Relaxed surfaces of LaLi2GaS4 (I-42m)

Miller indices refer to the conventional cell with roughly a = 6.5 Å, c = 7.3 Å. A slab's termination, or an adsorbate's site, needn't be the most stable one. Unless it was free, the lattice is the bulk crystal's, which may come from another functional.

A (100) slab (4 Ga, 4 La, 8 Li and 16 S atoms), relaxed in r2SCAN:
32
Lattice="6.5641 0 0 0 7.4392 0 0 0 28.1431" pbc="T T F"
S 5.545 2.079 7.71
S 1.019 5.361 7.71
Ga 0 3.72 8.859
Li 3.746 2.273 9.233
Li 2.818 5.167 9.233
La 0 0 9.283
S 1.513 2.587 10.263
S 5.051 4.853 10.263
S 4.669 1.261 11.181
S 1.895 6.178 11.181
Ga 3.282 0 12.445
Li 0.093 1.926 12.377
Li 6.471 5.513 12.377
La 3.282 3.72 12.456
S 1.982 1.306 13.759
S 4.582 6.134 13.759
S 5.264 2.414 14.384
S 1.3 5.025 14.384
La 0 0 15.687
Ga 0 3.72 15.699
Li 3.375 1.794 15.766
Li 3.189 5.645 15.766
S 1.387 2.458 16.962
S 5.178 4.981 16.962
S 4.795 1.133 17.88
S 1.769 6.306 17.88
Li 0.464 1.447 18.91
La 3.282 3.72 18.86
Li 6.1 5.992 18.91
Ga 3.282 0 19.284
S 2.263 1.641 20.433
S 4.301 5.798 20.433

A (101) slab (6 Ga, 6 La, 12 Li and 24 S atoms), relaxed in r2SCAN:
48
Lattice="6.5641 0 0 0 9.9212 0 0 0 30.406" pbc="T T F"
S 2.378 1.631 7.737
Li 4.364 2.929 7.885
S 6.174 4.557 7.915
Ga 0.688 2.737 8.556
Li 6.395 9.04 9.102
S 5.612 1.292 9.234
S 1.776 7.85 9.591
La 2.967 0.45 10.281
La 6.563 5.836 10.384
S 1.568 3.369 10.876
S 4.956 8.196 10.883
Li 6.273 1.859 11.463
Li 3.028 6.938 11.482
S 1.057 0.283 12.644
S 4.35 5.2 12.554
Ga 3.022 3.389 12.709
Ga 6.293 8.384 12.732
S 4.323 1.556 12.823
S 1.104 6.579 13.007
Li 6.299 4.774 13.95
Li 3.008 9.77 14.007
S 4.947 8.439 14.547
S 1.702 3.467 14.553
La 6.319 1.24 15.192
La 3.037 6.191 15.214
S 4.984 3.964 15.853
S 1.665 8.913 15.859
Li 6.29 7.582 16.399
Li 3.016 2.657 16.456
S 4.386 0.852 17.398
S 1.041 5.875 17.583
Ga 6.304 4.042 17.697
Ga 3.011 8.968 17.674
S 4.339 7.148 17.762
S 1.068 2.231 17.851
Li 6.31 0.493 18.924
Li 2.991 5.572 18.943
S 4.85 4.062 19.53
S 1.674 9.156 19.522
La 3.281 1.595 20.021
La 6.249 6.981 20.125
S 5.058 9.503 20.815
S 2.33 6.139 21.172
Li 3.113 8.312 21.304
Ga 3.97 4.693 21.85
S 2.892 2.874 22.491
Li 1.082 4.502 22.521
S 5.661 5.8 22.669

A (110) slab (3 Ga, 3 La, 6 Li and 12 S atoms), relaxed in r2SCAN:
24
Lattice="5.948 0 0 -1.2959 5.8052 0 0 0 29.5646" pbc="T T F"
S 1.082 1.203 8.311
Li 4.876 1.907 8.357
S 3.82 0.288 9.981
S -0.778 3.66 10.037
Ga 0.146 0.088 10.051
La 2.171 2.986 10.234
S 0.853 1.027 12.031
Li 3.118 0.183 12.401
Li 5.245 2.944 12.435
S 3.107 3.997 12.91
La 0.055 0.058 14.782
S 3.054 0.842 14.782
Ga 2.322 2.994 14.782
S 0.057 3.13 14.782
S 3.107 3.997 16.655
Li 5.245 2.944 17.13
Li 3.118 0.183 17.163
S 0.853 1.027 17.534
La 2.171 2.986 19.33
Ga 0.146 0.088 19.513
S -0.778 3.66 19.528
S 3.82 0.288 19.584
Li 4.876 1.907 21.208
S 1.082 1.203 21.254

A (001) slab (3 Ga, 3 La, 6 Li and 12 S atoms), relaxed in r2SCAN:
24
Lattice="6.5641 0 0 0 6.5641 0 0 0 26.7988" pbc="T T F"
Li 0 3.282 7.797
S 1.73 1.884 8.431
S 4.835 4.681 8.431
Ga 3.282 3.282 9.434
La 0 0 9.87
S 4.572 1.956 10.828
S 1.992 4.608 10.828
Li 3.282 0 11.419
Li 0 3.282 11.364
S 1.339 1.348 12.167
S 5.226 5.216 12.167
Ga 0 0 13.399
La 3.282 3.282 13.399
S 5.226 1.348 14.632
S 1.339 5.216 14.632
Li 3.282 0 15.38
Li 0 3.282 15.435
S 1.992 1.956 15.971
S 4.572 4.608 15.971
La 0 0 16.928
Ga 3.282 3.282 17.365
S 4.835 1.884 18.367
S 1.73 4.681 18.367
Li 0 3.282 19.002
